Relaxed surfaces of BaRh2P2 (I4/mmm)

Miller indices refer to the conventional cell with roughly a = 4.0 Å, c = 12.8 Å. A slab's termination, or an adsorbate's site, needn't be the most stable one. Unless it was free, the lattice is the bulk crystal's, which may come from another functional.

A (001) slab with CO added as an adsorbate (Ba4COP8Rh8), relaxed in r2SCAN with the first 13 atoms held:
22
Lattice="5.574 0 0 0 5.574 0 0 0 28.5716" pbc="T T F"
Ba 0 0 7.021
P 2.787 0 8.555
P 0 2.787 8.555
Rh 1.404 1.404 9.841
Rh 4.17 1.404 9.841
Rh 1.404 4.17 9.841
Rh 4.17 4.17 9.841
P 0 0 11.037
P 2.787 2.787 11.178
Ba 2.787 0 13.036
Ba 0 2.787 13.036
P 0 0 14.894
P 2.787 2.787 15.034
Rh 1.38 1.381 16.226
Rh 4.186 1.383 16.239
Rh 1.385 4.189 16.23
Rh 4.189 4.198 16.231
P 5.567 2.796 17.5
P 2.784 5.566 17.505
Ba 2.805 2.785 19.123
C 4.089 5.207 20.054
O 4.546 0.642 20.396
